Relaxed point defects in Mo3N2 (R-3m)

Each is one defect in a periodic cell, named by the atoms that it adds and removes. Nearby atoms may have rearranged, and its site needn't be the most stable one. Unless it was free, the lattice is the bulk crystal's, which may come from another functional.

Co in place of one Mo atom (CoMo47N32, net moment 1.4 μB), relaxed in r2SCAN:
80
Lattice="5.7016 -3.2918 -7.9598 0 6.5836 -7.9598 5.7016 3.2918 7.9598" pbc="T T T"
Mo 5.702 3.292 -15.83
Co 5.702 3.292 -13.015
Mo 5.702 1.657 -10.811
Mo 4.286 4.109 -10.811
Mo 7.117 4.109 -10.811
N 5.702 -1.631 -9.412
N 4.279 0.837 -9.437
N 7.124 0.837 -9.437
N 2.864 3.287 -9.437
N 8.539 3.287 -9.437
N 1.439 5.753 -9.412
N 4.287 5.751 -9.437
N 7.116 5.751 -9.437
N 9.965 5.753 -9.412
N 5.702 3.292 -9.341
Mo 4.307 -0.794 -7.952
Mo 7.096 -0.794 -7.952
Mo 2.857 1.65 -7.966
Mo 5.702 1.603 -7.977
Mo 8.546 1.65 -7.966
Mo 1.466 4.127 -7.952
Mo 4.239 4.136 -7.977
Mo 7.164 4.136 -7.977
Mo 9.937 4.127 -7.952
Mo 2.86 6.542 -7.952
Mo 8.543 6.542 -7.952
Mo 5.702 6.576 -7.966
N 5.702 -0.024 -6.485
N 4.278 2.47 -6.514
N 7.126 2.47 -6.514
N 2.83 4.95 -6.485
N 5.702 4.936 -6.514
N 8.573 4.95 -6.485
Mo 5.702 1.645 -5.159
Mo 4.275 4.115 -5.159
Mo 7.128 4.115 -5.159
Mo 4.276 -0.857 -5.137
Mo 7.127 -0.857 -5.137
Mo 2.851 1.646 -5.147
Mo 8.552 1.646 -5.147
Mo 1.396 4.132 -5.137
Mo 10.008 4.132 -5.137
Mo 2.821 6.601 -5.137
Mo 5.702 6.583 -5.147
Mo 8.582 6.601 -5.137
Mo 2.85 0.004 -2.812
Mo 5.702 0.007 -2.824
Mo 8.553 0.004 -2.812
Mo 1.429 2.466 -2.812
Mo 4.277 2.469 -2.812
Mo 7.126 2.469 -2.812
Mo 9.975 2.466 -2.812
Mo 2.857 4.934 -2.824
Mo 5.702 4.937 -2.812
Mo 8.546 4.934 -2.824
Mo 4.28 7.405 -2.812
Mo 7.123 7.405 -2.812
N 5.702 1.647 -1.45
N 4.277 4.114 -1.45
N 7.126 4.114 -1.45
N 2.85 1.645 -1.442
N 8.554 1.645 -1.442
N 5.702 6.585 -1.442
Mo 4.291 2.477 0.001
Mo 7.112 2.477 0.001
Mo 5.702 4.921 0.001
N 1.429 0.825 1.395
N 9.974 0.825 1.395
N 5.702 8.225 1.395
N 4.274 0.818 1.463
N 7.13 0.818 1.463
N 2.845 3.292 1.463
N 5.702 3.292 1.462
N 8.558 3.292 1.463
N 4.273 5.766 1.463
N 7.13 5.766 1.463
Mo 4.279 2.47 2.817
Mo 7.125 2.47 2.817
Mo 5.702 4.935 2.817
Mo 5.702 3.292 5.185

Co in place of one N atom (CoMo48N31), relaxed in r2SCAN:
80
Lattice="5.7016 -3.2918 -7.9598 0 6.5836 -7.9598 5.7016 3.2918 7.9598" pbc="T T T"
Mo 5.702 3.292 -13.124
Mo 5.702 1.586 -10.829
Mo 4.224 4.145 -10.829
Mo 7.179 4.145 -10.829
N 5.702 -1.652 -9.412
N 4.277 0.805 -9.434
N 7.127 0.805 -9.434
N 2.836 3.301 -9.434
N 8.567 3.301 -9.434
N 1.42 5.764 -9.412
N 4.261 5.769 -9.434
N 7.142 5.769 -9.434
N 9.983 5.764 -9.412
Co 5.702 3.292 -9.176
Mo 5.702 1.449 -7.939
Mo 4.106 4.213 -7.939
Mo 7.298 4.213 -7.939
N 4.253 2.456 -6.529
N 7.15 2.456 -6.529
N 5.702 4.964 -6.529
N 5.702 -0.061 -6.441
N 2.798 4.968 -6.441
N 8.605 4.968 -6.441
Mo 2.848 1.644 -5.154
Mo 8.555 1.644 -5.154
Mo 5.702 1.655 -5.167
Mo 4.284 4.11 -5.167
Mo 7.119 4.11 -5.167
Mo 5.702 6.587 -5.154
Mo 4.266 -0.829 -5.14
Mo 7.137 -0.829 -5.14
Mo 1.415 4.109 -5.14
Mo 9.988 4.109 -5.14
Mo 2.851 6.595 -5.14
Mo 8.553 6.595 -5.14
Mo 2.83 0.014 -2.813
Mo 5.702 -0.001 -2.814
Mo 8.573 0.014 -2.813
Mo 1.427 2.444 -2.813
Mo 9.976 2.444 -2.813
Mo 4.278 2.47 -2.824
Mo 7.125 2.47 -2.824
Mo 2.85 4.938 -2.814
Mo 5.702 4.935 -2.824
Mo 8.553 4.938 -2.814
Mo 4.299 7.417 -2.813
Mo 7.104 7.417 -2.813
N 5.702 1.651 -1.465
N 4.281 4.112 -1.465
N 7.123 4.112 -1.465
N 2.858 1.65 -1.446
N 8.545 1.65 -1.446
N 5.702 6.575 -1.446
Mo 0 0 0
Mo 2.852 0.008 0.005
Mo 5.702 0.011 -0.009
Mo 8.551 0.008 0.005
Mo 1.433 2.466 0.005
Mo 4.28 2.471 -0.007
Mo 7.123 2.471 -0.007
Mo 9.97 2.466 0.005
Mo 2.86 4.932 -0.009
Mo 5.702 4.933 -0.007
Mo 8.543 4.932 -0.009
Mo 4.282 7.401 0.005
Mo 7.121 7.401 0.005
N 5.702 3.292 1.444
N 1.435 0.828 1.457
N 4.275 0.825 1.451
N 7.128 0.825 1.451
N 9.968 0.828 1.457
N 2.852 3.29 1.451
N 8.551 3.29 1.451
N 4.278 5.761 1.451
N 7.125 5.761 1.451
N 5.702 8.219 1.457
Mo 4.281 2.472 2.807
Mo 7.122 2.472 2.807
Mo 5.702 4.932 2.807
Mo 5.702 3.292 5.15
